Relaxed surfaces of Sc2WB6 (Pbam)

Miller indices refer to the conventional cell with roughly a = 8.9 Å, b = 11.3 Å, c = 3.5 Å. A slab's termination, or an adsorbate's site, needn't be the most stable one. Unless it was free, the lattice is the bulk crystal's, which may come from another functional.

A (311) slab (120 B, 40 Sc and 20 W atoms), relaxed in r2SCAN:
180
Lattice="11.8742 0 0 -2.9378 13.3581 0 0 0 25.3091" pbc="T T F"
Sc 1.093 8.45 7.512
B 1.722 1.381 7.622
B -0.554 10.452 7.592
B 1.051 11.013 7.72
B 0.998 6.036 7.806
W -0.488 12.646 7.752
B 2.54 6.402 7.915
Sc -0.515 2.378 7.98
B 10.226 4.668 8.048
B 7.659 8.71 7.974
B 4.869 12.069 7.963
Sc 8.473 1.035 8.138
Sc 2.577 3.756 8.097
B 6.18 7.948 8.09
W 6.031 10.143 8.087
B 7.802 13.3 8.064
B 7.425 3.39 8.214
B 4.656 2.277 8.29
Sc 8.023 5.812 8.272
B 0.471 0.138 8.372
B 0.026 4.754 8.438
B -1.087 9.04 8.394
B 3.362 1.239 8.453
W -1.005 6.778 8.507
Sc 8.938 10.835 8.476
B 6.659 12.225 8.544
B 9.112 3.468 8.566
B 9.12 8.183 8.596
Sc 2.429 12.872 8.585
B 2.274 10.259 8.719
B 6.306 2.166 8.754
W 5.452 4.262 8.808
B 3.862 5.843 8.753
B 5.628 6.536 8.845
Sc 3.914 8.341 8.814
B 3.97 10.804 8.816
B -1.539 12.647 9.717
W 1.517 1.585 9.831
B 0.668 3.719 9.754
B 0.086 8.361 9.802
B 0.211 13.288 9.786
B 1.735 8.916 9.888
Sc 0.128 10.81 9.892
B 9.73 2.333 9.95
B 6.78 10.936 10.008
B 6.849 1.07 10.061
B 9.274 6.985 10.124
B 5.145 10.112 10.12
W 5.022 12.411 10.159
B 3.685 4.571 10.253
B 6.5 5.712 10.282
Sc 1.559 6.176 10.252
Sc 10.329 4.733 10.415
Sc 7.02 8.263 10.441
B -0.495 2.502 10.537
Sc 7.568 3.455 10.56
B 2.301 3.625 10.624
W -1.926 9.09 10.595
Sc 7.926 13.249 10.624
B 8.617 1.202 10.703
B -0.803 7.09 10.72
Sc 4.425 1.983 10.771
B -2.094 11.416 10.806
B 8.155 5.851 10.859
W 4.485 6.563 10.918
B 5.345 4.439 11.029
B 8.169 10.611 10.976
B 1.337 12.632 10.969
B 2.999 13.206 11.041
B 2.865 8.248 11.105
Sc 2.919 10.734 11.084
B 4.601 8.888 11.195
B 0.394 1.686 11.882
B 2.163 2.338 11.953
B -0.949 10.735 12.046
Sc -0.845 13.202 12.036
W 0.543 3.972 12.062
B -0.293 6.132 12.072
B 5.811 13.344 12.147
B 0.737 11.299 12.176
W 6.996 1.429 12.343
B 8.746 4.755 12.279
B 8.323 9.397 12.301
B 4.183 12.513 12.318
B 5.875 3.489 12.377
B 2.717 6.982 12.433
Sc 0.595 8.589 12.397
B 5.493 8.069 12.478
Sc 9.356 7.147 12.58
Sc 6.041 10.663 12.585
Sc 9.873 2.336 12.724
Sc 6.558 5.852 12.73
B 10.421 4.93 12.831
Sc 3.445 4.41 12.912
B 1.323 6.017 12.876
B -1.835 9.51 12.933
B 11.731 0.486 12.991
B 7.592 3.602 13.008
B 7.168 8.244 13.03
W 8.918 11.57 12.966
B 3.303 1.7 13.133
B 4.333 6.867 13.237
W 3.497 9.027 13.247
B 7.165 13.013 13.162
B 4.989 2.264 13.263
Sc 1.947 13.155 13.273
B 1.877 10.661 13.356
B 3.646 11.313 13.427
B -0.561 4.111 14.115
Sc 1.121 2.265 14.225
B 1.175 4.751 14.204
B 2.703 0.367 14.34
B 7.745 2.388 14.333
B -1.305 8.56 14.28
B -1.897 13.151 14.269
W -0.445 6.435 14.391
B 7.759 7.148 14.45
B 6.134 1.583 14.503
Sc -0.385 11.016 14.538
B 4.843 5.909 14.59
B 7.297 11.797 14.607
W 5.966 3.909 14.714
B 1.739 9.374 14.685
Sc 8.347 9.544 14.749
Sc 5.05 13.108 14.685
B 4.535 10.497 14.773
Sc 8.894 4.736 14.868
Sc 5.586 8.266 14.895
B 9.414 7.287 15.028
W 10.892 0.588 15.15
Sc 2.481 6.823 15.057
B 0.355 8.428 15.056
B 10.769 2.887 15.189
B 6.64 6.014 15.185
B 9.065 11.929 15.249
B 9.135 2.063 15.301
Sc 3.912 2.189 15.418
B 2.305 4.083 15.422
B 6.184 10.665 15.359
B 3.954 4.638 15.507
W 2.523 11.414 15.478
B 0.891 13.069 15.524
B 5.579 0.352 15.592
B 3.372 9.28 15.555
B 0.07 2.195 16.493
Sc 0.126 4.658 16.495
B 10.286 6.463 16.464
W -1.412 8.737 16.502
B 1.766 2.74 16.59
B 0.178 7.156 16.556
B -2.266 10.833 16.555
Sc 1.611 0.127 16.725
B 6.794 4.816 16.713
B 6.802 9.531 16.743
B 9.255 0.774 16.765
Sc 6.977 2.164 16.833
W 5.045 6.221 16.803
B 5.128 3.959 16.915
B 4.014 8.245 16.871
B 0.678 11.76 16.856
B 3.569 12.861 16.937
Sc 7.891 7.187 17.037
B -0.616 10.722 17.019
B 8.49 9.609 17.095
W 9.884 2.856 17.222
B 9.734 5.051 17.22
Sc 1.463 9.243 17.212
Sc 7.441 11.964 17.171
B 5.174 13.057 17.245
B 11.046 0.93 17.346
B 8.255 4.289 17.335
B 5.688 8.331 17.261
Sc 4.555 10.621 17.33
B 1.5 6.597 17.394
B 3.042 6.963 17.503
W 4.528 0.353 17.557
B 2.989 1.986 17.589
B 4.594 2.547 17.718
B 2.319 11.618 17.687
Sc 2.947 4.549 17.797

A (041) slab (120 B, 40 Sc and 20 W atoms), relaxed in r2SCAN:
180
Lattice="9.0784 0 0 0 17.76 0 0 0 24.9586" pbc="T T F"
B 7.873 6.262 7.567
B 5.744 15.142 7.567
B 6.78 1.631 7.683
B 6.838 10.511 7.683
B 5.105 1.709 7.77
W 7.823 8.514 7.751
B 8.513 10.589 7.77
W 5.794 17.394 7.751
Sc 6.136 4.281 7.892
Sc 7.481 13.161 7.892
Sc 8.603 0.092 7.985
B 0.794 2.155 8.009
Sc 0.49 4.585 7.987
B 4.719 6.384 7.979
Sc 5.015 8.972 7.985
B 3.745 11.035 8.009
Sc 4.049 13.465 7.987
B 8.899 15.264 7.979
B 6.32 6.874 8.138
B 7.297 15.754 8.138
B 1.873 6.636 8.206
B 2.666 15.516 8.206
B 8.188 2.473 8.264
B 5.43 11.353 8.264
B 0.263 7.019 8.375
B 4.276 15.899 8.375
B 4.081 2.817 8.527
B 0.458 11.697 8.527
Sc 2.967 0.417 8.556
W 3.273 4.901 8.647
Sc 1.572 9.297 8.556
W 1.267 13.781 8.647
B 2.153 2.92 8.663
B 3.346 7.225 8.741
B 2.386 11.8 8.663
B 1.193 16.105 8.741
B 7.896 3.665 9.637
B 6.737 8.065 9.65
B 5.721 12.545 9.637
B 6.881 16.945 9.65
W 7.794 6.006 9.756
B 8.608 8.141 9.784
W 5.824 14.886 9.756
B 5.009 17.021 9.784
B 4.771 3.886 9.984
B 8.846 12.766 9.984
Sc 6.199 1.648 10.079
B 3.642 8.399 10.055
Sc 7.419 10.528 10.079
B 0.898 17.279 10.055
B 1.818 4.095 10.191
B 2.721 12.975 10.191
Sc 0.506 1.953 10.339
Sc 5.046 6.382 10.323
Sc 4.034 10.833 10.339
Sc 8.571 15.262 10.323
B 6.385 4.261 10.387
B 7.232 13.141 10.387
B 5.408 8.799 10.535
B 8.209 17.679 10.535
B 0.202 4.456 10.585
B 4.337 13.336 10.585
W 3.264 2.389 10.682
Sc 1.633 6.673 10.696
W 1.275 11.269 10.682
Sc 2.907 15.553 10.696
B 4.056 0.182 10.88
B 3.343 4.703 10.892
B 0.483 9.062 10.88
B 1.196 13.583 10.892
B 2.229 0.28 10.971
B 2.31 9.16 10.971
B 6.766 5.438 11.801
B 6.852 14.318 11.801
B 7.902 1.019 11.898
B 8.605 5.526 11.911
B 5.716 9.899 11.898
B 5.013 14.406 11.911
W 7.8 3.369 11.959
W 5.818 12.249 11.959
B 4.737 1.264 12.16
B 3.642 5.777 12.25
Sc 7.442 7.906 12.179
B 8.881 10.144 12.16
B 0.897 14.657 12.25
Sc 6.176 16.786 12.179
B 1.854 1.457 12.357
Sc 5.053 3.743 12.443
B 2.685 10.337 12.357
Sc 8.565 12.623 12.443
Sc 4.026 8.206 12.516
Sc 0.513 17.086 12.516
B 6.393 1.612 12.602
B 7.225 10.492 12.602
B 5.436 6.173 12.709
B 8.181 15.053 12.709
B 0.197 1.806 12.798
Sc 1.637 4.043 12.78
B 4.342 10.686 12.798
Sc 2.902 12.923 12.78
B 0.474 6.424 13.048
W 1.279 8.581 13
B 4.066 15.304 13.048
W 3.26 17.461 13
B 3.362 2.051 13.061
B 1.177 10.931 13.061
B 2.312 6.512 13.157
B 2.227 15.392 13.157
B 6.768 2.79 13.987
B 6.849 11.67 13.987
B 8.595 2.888 14.079
B 5.736 7.247 14.066
B 5.022 11.768 14.079
B 7.882 16.127 14.066
W 7.803 0.68 14.276
Sc 7.446 5.277 14.262
W 5.815 9.56 14.276
Sc 6.172 14.157 14.262
B 3.67 3.151 14.424
B 8.876 7.494 14.374
B 0.869 12.031 14.424
B 4.741 16.374 14.374
Sc 5.045 1.117 14.62
Sc 4.032 5.568 14.635
B 2.693 7.689 14.572
Sc 8.573 9.997 14.62
Sc 0.507 14.448 14.635
B 1.846 16.569 14.572
B 7.26 7.854 14.767
B 6.357 16.734 14.767
Sc 1.66 1.422 14.879
B 5.437 3.551 14.903
Sc 2.879 10.302 14.879
B 8.181 12.431 14.903
B 4.307 8.064 14.975
B 0.232 16.944 14.975
B 0.47 3.808 15.175
W 1.285 5.944 15.202
B 4.069 12.688 15.175
W 3.255 14.824 15.202
B 2.342 3.884 15.309
B 1.182 8.285 15.322
B 2.198 12.764 15.309
B 3.357 17.165 15.322
B 5.733 4.724 16.218
B 7.885 13.604 16.218
B 6.692 0.15 16.295
W 5.806 7.049 16.311
B 6.926 9.03 16.295
W 7.812 15.929 16.311
B 8.62 0.253 16.432
Sc 7.507 2.652 16.403
B 4.997 9.133 16.432
Sc 6.111 11.532 16.403
B 8.815 4.931 16.584
B 4.803 13.811 16.584
B 3.649 0.596 16.694
B 0.891 9.476 16.694
B 2.758 5.076 16.82
B 7.205 5.314 16.752
B 1.781 13.956 16.82
B 6.413 14.194 16.752
B 5.333 0.915 16.95
B 8.284 9.795 16.95
Sc 4.063 2.977 16.974
B 4.36 5.566 16.98
Sc 8.588 7.365 16.971
Sc 0.476 11.857 16.974
B 0.179 14.446 16.98
Sc 5.029 16.245 16.971
Sc 2.942 7.668 17.066
Sc 1.597 16.548 17.066
B 0.566 1.361 17.188
W 1.255 3.435 17.208
B 3.974 10.241 17.188
W 3.284 12.315 17.208
B 2.24 1.439 17.275
B 2.299 10.319 17.275
B 1.205 5.688 17.392
B 3.334 14.568 17.392

A (231) slab (120 B, 40 Sc and 20 W atoms), relaxed in r2SCAN:
180
Lattice="11.3547 0 0 -5.2102 14.0095 0 0 0 25.1485" pbc="T T F"
Sc 4.032 6.252 7.491
B 10.118 2.121 7.595
B 2.596 4.085 7.604
B 1.566 5.452 7.636
W 0.485 3.489 7.698
B -0.612 8.885 7.725
B 1.877 12.491 7.778
B 6.386 6.906 7.871
B 5.524 8.245 7.88
W 0.945 10.454 7.855
B 2.999 11.304 7.895
Sc 7.699 2.42 8.006
Sc -0.45 12.897 8.039
Sc 4.453 13.604 8.045
B 5.589 1.155 8.053
Sc 7.986 9.01 8.061
B -2.653 11.442 8.054
B 8.396 4.789 8.175
B -1.26 10.522 8.197
B -4.308 13.82 8.218
B 6.886 0.07 8.359
B 0.266 1.345 8.353
B 9.723 3.806 8.382
B 4.079 4.007 8.44
Sc 2.891 1.713 8.507
Sc -0.657 6.211 8.453
W 6.216 4.811 8.617
B 7.885 6.336 8.613
B 1.904 6.87 8.587
B 0.862 8.325 8.615
B 5.346 2.706 8.666
Sc 3.237 9.006 8.686
B 5.623 9.692 8.715
B 4.476 11.165 8.689
W 6.638 11.704 8.724
B -2.867 13.071 8.775
B 8.021 0.589 9.733
B 0.753 2.532 9.691
B -0.393 4.01 9.715
W 9.9 1.964 9.774
B 4.353 5.37 9.836
B 3.316 6.782 9.823
B -0.075 11.019 9.757
Sc 1.982 4.703 9.852
B -2.672 7.271 9.889
W -1 8.882 9.852
B 1.148 9.71 9.94
B 6.81 9.897 10.119
B -1.737 13.611 10.088
B 6.436 3.215 10.178
Sc 5.967 7.399 10.235
Sc 2.338 12.046 10.219
B 5.005 12.309 10.201
Sc 5.622 0.836 10.38
Sc -2.448 11.268 10.412
B 7.734 2.19 10.613
B -3.225 8.879 10.558
B -0.333 12.511 10.615
B 4.268 13.816 10.57
Sc 0.864 0.075 10.705
W 4.224 3.257 10.695
Sc 8.603 4.659 10.658
B 2.043 2.423 10.798
B 5.873 4.858 10.817
W 4.665 10.156 10.833
B -0.161 5.327 10.855
B -1.217 6.762 10.876
Sc 1.185 7.412 10.934
B 3.242 1.12 10.966
B 3.564 8.094 10.985
B 2.444 9.576 11.038
B 6.526 11.561 10.964
B 10.035 0.945 11.888
B 8.923 2.404 11.909
B -2.111 9.384 11.93
Sc -0.053 3.107 12.002
B 0.732 12.98 11.978
W 7.803 0.357 12.07
B 2.349 3.771 12.052
B 1.284 5.201 12.1
B 6.598 5.67 12.148
B -0.909 8.101 12.116
W 8.268 7.256 12.189
B 4.761 8.311 12.303
Sc 0.278 10.446 12.32
B -3.795 12.034 12.332
B 4.36 1.632 12.356
Sc 3.897 5.823 12.35
B 2.991 10.716 12.375
Sc 6.865 9.667 12.578
Sc -1.655 13.261 12.57
B 5.659 0.607 12.846
Sc 6.524 3.095 12.798
B 6.06 7.287 12.792
B -2.35 10.893 12.816
B 2.219 12.211 12.774
Sc 4.932 12.481 12.829
B -0.026 0.817 13.032
W 2.153 1.662 12.959
B 3.823 3.249 13.001
B 9.136 3.718 13.049
B 8.071 5.148 13.096
Sc -0.882 5.811 13.146
W 2.617 8.561 13.078
B 1.497 6.514 13.239
B 4.478 9.947 13.171
B -4.033 13.544 13.219
B 0.385 7.973 13.26
B 2.766 13.351 14.11
B 6.857 0.824 14.163
Sc 9.235 1.506 14.215
B 7.179 7.798 14.183
B -1.315 11.367 14.185
B 0.282 2.156 14.272
B -0.773 3.592 14.294
B 4.548 4.06 14.332
W 0.545 12.772 14.315
B 8.378 6.495 14.35
Sc -1.798 8.843 14.444
Sc 1.817 4.26 14.49
W 6.196 5.661 14.454
B 2.687 6.729 14.535
B 5.543 10.417 14.534
B 2.29 0.04 14.59
B 0.943 9.112 14.578
Sc -3.696 11.66 14.737
Sc 4.799 8.082 14.768
Sc 4.453 1.52 14.913
B 0.205 10.619 14.948
Sc 2.872 10.882 14.929
B 3.985 5.703 14.97
B -1.6 13.031 15.029
B 6.947 9.317 15.06
B 4.062 13.218 15.208
W 0.066 0.036 15.296
B 1.738 1.647 15.26
B 7.104 2.136 15.325
B 6.067 3.548 15.313
Sc 8.438 4.215 15.297
B -0.542 4.908 15.433
W 0.52 6.954 15.375
B 2.399 8.329 15.415
B 5.285 11.909 15.392
B -1.687 6.386 15.458
B -3.277 9.857 16.374
W -1.428 11.223 16.425
B -0.412 13.236 16.434
B 9.559 0.594 16.533
B 2.536 2.583 16.535
W 4.204 4.107 16.531
B 5.075 6.213 16.483
B 0.734 11.763 16.459
Sc 1.973 13.922 16.463
B 8.517 2.048 16.561
Sc 7.529 7.206 16.642
Sc -0.277 2.708 16.696
B 6.341 4.911 16.708
B 0.698 5.112 16.767
B -1.2 7.573 16.795
B 3.535 8.848 16.789
B -1.836 9.108 16.93
B 2.025 4.129 16.974
B 6.47 12.405 16.952
Sc 2.722 6.499 17.142
B 4.831 7.763 17.095
Sc 0.757 9.324 17.103
Sc 5.661 10.031 17.11
B -3.491 11.486 17.095
Sc -2.775 13.918 17.087
B 4.897 0.674 17.268
B 4.034 2.013 17.277
B 2.212 11.624 17.253
W 4.265 12.474 17.293
B 11.032 0.033 17.423
B 3.333 10.437 17.37
B 8.854 3.466 17.512
B 7.825 4.834 17.544
W -1.419 5.429 17.45
B 0.302 6.797 17.554
Sc 6.388 2.666 17.658

A (021) slab (96 B, 32 Sc and 16 W atoms), relaxed in r2SCAN:
144
Lattice="9.0784 0 0 0 13.262 0 0 0 26.7382" pbc="T T F"
B 2.729 1.46 7.702
B 1.811 8.091 7.702
B 4.269 1.916 7.986
B 0.271 8.547 7.986
B 1.286 2.213 8.163
Sc 6.136 5.656 8.229
Sc 0.483 6.166 8.195
B 3.253 8.844 8.163
Sc 7.482 12.287 8.229
Sc 4.056 12.797 8.195
W 1.346 0.06 8.652
B 5.099 3.381 8.711
W 3.193 6.691 8.652
B 8.519 10.012 8.711
B 6.789 3.317 8.759
B 0.837 3.731 8.788
B 6.829 9.948 8.759
B 3.702 10.362 8.788
B 8.163 4.266 9.071
B 5.455 10.897 9.071
B 4.057 4.68 9.194
B 0.482 11.311 9.194
B 2.179 4.781 9.323
B 2.36 11.412 9.323
W 5.81 1.418 9.421
W 7.807 8.049 9.421
Sc 8.563 1.918 9.655
Sc 5.054 8.549 9.655
Sc 2.93 2.356 10.03
B 7.888 5.784 9.979
Sc 1.609 8.987 10.03
B 5.73 12.415 9.979
B 4.756 6.098 10.222
B 8.861 12.729 10.222
B 1.822 6.36 10.365
B 2.717 12.991 10.365
B 6.367 6.573 10.497
B 7.251 13.204 10.497
B 4.33 0.188 10.649
B 0.21 6.819 10.649
B 1.186 0.532 10.846
B 3.353 7.163 10.846
Sc 6.158 4.03 11.057
Sc 7.459 10.661 11.057
Sc 0.5 4.385 11.168
Sc 4.039 11.016 11.168
W 3.259 4.911 11.399
W 1.28 11.542 11.399
B 6.873 1.531 11.487
B 5.015 1.665 11.538
B 6.745 8.162 11.487
B 8.603 8.296 11.538
B 0.879 2.004 11.757
B 3.66 8.635 11.757
B 8.193 2.527 12.08
B 5.424 9.158 12.08
B 4.055 2.892 12.293
W 7.798 6.277 12.26
B 0.484 9.523 12.293
W 5.82 12.908 12.26
B 2.22 3.02 12.367
B 2.319 9.651 12.367
Sc 8.579 0.139 12.622
Sc 5.039 6.77 12.622
Sc 2.892 0.532 12.851
Sc 1.647 7.163 12.851
B 7.894 4.014 12.986
B 5.723 10.645 12.986
B 4.731 4.32 13.158
B 8.887 10.951 13.158
B 1.845 4.567 13.279
B 2.694 11.198 13.279
B 6.384 4.804 13.459
B 7.233 11.435 13.459
B 0.191 5.052 13.58
B 4.348 11.683 13.58
B 3.355 5.357 13.752
B 1.184 11.988 13.752
Sc 6.186 2.209 13.887
Sc 7.432 8.84 13.887
Sc 0.499 2.601 14.117
Sc 4.04 9.233 14.117
B 6.759 6.351 14.371
B 8.594 6.479 14.445
B 6.859 12.982 14.371
B 5.024 13.11 14.445
W 3.259 3.094 14.478
W 1.28 9.725 14.478
B 0.885 0.214 14.659
B 3.654 6.845 14.659
B 8.199 0.736 14.981
B 5.418 7.367 14.981
B 4.064 1.075 15.201
B 0.475 7.706 15.201
B 2.206 1.21 15.251
W 7.798 4.46 15.339
B 2.333 7.841 15.251
W 5.82 11.091 15.339
Sc 5.04 4.987 15.57
Sc 8.578 11.618 15.57
Sc 1.619 5.342 15.682
Sc 2.92 11.973 15.682
B 7.893 2.208 15.892
B 5.725 8.839 15.892
B 4.749 2.553 16.09
B 8.869 9.184 16.09
B 1.828 2.799 16.242
B 2.712 9.43 16.242
B 6.361 3.011 16.373
B 7.256 9.642 16.373
B 0.217 3.273 16.517
B 4.322 9.904 16.517
Sc 6.148 0.384 16.708
Sc 7.47 7.015 16.708
B 3.349 3.588 16.759
B 1.19 10.219 16.759
Sc 0.515 0.822 17.084
Sc 4.024 7.453 17.084
W 3.268 1.322 17.317
W 1.271 7.953 17.317
B 6.719 4.591 17.415
B 6.899 11.222 17.415
B 8.596 4.692 17.545
B 5.021 11.323 17.545
B 3.623 5.105 17.667
B 0.916 11.736 17.667
B 5.376 5.641 17.95
B 8.241 12.272 17.95
B 0.56 5.99 18.028
B 2.249 6.054 17.979
B 3.98 12.621 18.028
B 2.29 12.685 17.979
W 7.732 2.681 18.087
W 5.885 9.312 18.087
Sc 5.022 3.206 18.544
Sc 1.597 3.716 18.51
Sc 8.596 9.837 18.544
Sc 2.943 10.347 18.51
B 7.792 0.528 18.575
B 5.826 7.159 18.575
B 4.81 0.824 18.752
B 8.808 7.455 18.752
B 6.35 1.281 19.036
B 7.268 7.912 19.036
